Relaxed surfaces of Zr2Fe3Ir (P63/mmc)

Miller indices refer to the conventional cell with roughly a = 5.0 Å, c = 8.5 Å. A slab's termination, or an adsorbate's site, needn't be the most stable one. Unless it was free, the lattice is the bulk crystal's, which may come from another functional.

A (11-20) slab with O added as an adsorbate (24 Fe, 8 Ir, 1 O and 16 Zr atoms, net moment 0.2 μB), relaxed in RPBE with the first 26 atoms held:
49
Lattice="8.5146 0 0 0 8.6624 0 0 0 24.9276" pbc="T T F"
Fe 2.129 3.735 6.375
Fe 6.386 4.928 6.375
Fe 2.129 1.469 7.513
Zr 4.751 2.855 7.464
Zr 8.021 2.855 7.464
Zr 0.493 5.807 7.464
Zr 3.764 5.807 7.464
Fe 6.386 7.193 7.512
Ir 0 0 7.68
Ir 4.257 0 7.68
Fe 6.386 0.768 8.722
Fe 2.129 3.59 8.67
Fe 6.386 5.073 8.67
Fe 2.129 7.895 8.723
Fe 6.386 2.839 9.937
Ir 0 4.331 9.915
Ir 4.257 4.331 9.915
Fe 2.129 5.823 9.937
Zr 0.567 1.449 9.993
Zr 3.69 1.449 9.993
Zr 4.824 7.213 9.993
Zr 7.948 7.213 9.993
Fe 6.386 0.733 11.197
Fe 2.129 3.597 11.23
Fe 6.386 5.064 11.23
Fe 2.129 7.929 11.197
Zr 4.822 2.882 12.424
Zr 7.95 2.882 12.425
Zr 0.559 5.792 12.447
Zr 3.699 5.792 12.447
Fe 2.129 1.486 12.492
Fe 6.386 7.176 12.523
Ir 0 8.651 12.528
Ir 4.258 8.651 12.528
Fe 6.386 0.769 13.738
Fe 2.129 3.552 13.701
Fe 6.386 5.089 13.681
Fe 2.129 7.908 13.748
Ir 0.007 4.327 14.731
Ir 4.251 4.327 14.731
Zr 0.482 1.449 14.939
Zr 3.776 1.449 14.939
Fe 6.386 2.887 14.916
Fe 2.129 5.786 14.915
Zr 4.796 7.12 15.108
Zr 7.976 7.12 15.108
Fe 2.129 8.032 16.032
Fe 6.386 0.71 16.06
O 6.386 7.461 16.4

A (11-20) slab (24 Fe, 8 Ir and 16 Zr atoms), relaxed in RPBE with the first 26 atoms held:
48
Lattice="8.5146 0 0 0 8.6624 0 0 0 24.9276" pbc="T T F"
Fe 2.129 3.735 6.375
Fe 6.386 4.928 6.375
Fe 2.129 1.469 7.513
Zr 4.751 2.855 7.464
Zr 8.021 2.855 7.464
Zr 0.493 5.807 7.464
Zr 3.764 5.807 7.464
Fe 6.386 7.193 7.512
Ir 0 0 7.68
Ir 4.257 0 7.68
Fe 6.386 0.768 8.722
Fe 2.129 3.59 8.67
Fe 6.386 5.073 8.67
Fe 2.129 7.895 8.723
Fe 6.386 2.839 9.937
Ir 0 4.331 9.915
Ir 4.257 4.331 9.915
Fe 2.129 5.823 9.937
Zr 0.567 1.449 9.993
Zr 3.69 1.449 9.993
Zr 4.824 7.213 9.993
Zr 7.948 7.213 9.993
Fe 6.386 0.733 11.197
Fe 2.129 3.597 11.23
Fe 6.386 5.064 11.23
Fe 2.129 7.929 11.197
Zr 4.825 2.882 12.435
Zr 7.947 2.882 12.435
Zr 0.566 5.781 12.435
Zr 3.692 5.781 12.435
Ir 0.001 0.001 12.512
Ir 4.258 0.001 12.512
Fe 2.129 1.493 12.491
Fe 6.386 7.174 12.489
Fe 2.129 3.564 13.705
Fe 6.386 5.101 13.704
Fe 6.386 0.742 13.756
Fe 2.129 7.921 13.756
Ir 0 4.331 14.75
Ir 4.258 4.331 14.75
Fe 6.386 2.86 14.916
Fe 2.129 5.801 14.918
Zr 0.492 1.476 14.964
Zr 3.766 1.476 14.965
Zr 4.751 7.185 14.965
Zr 8.021 7.185 14.965
Fe 6.386 0.59 16.049
Fe 2.129 8.067 16.05
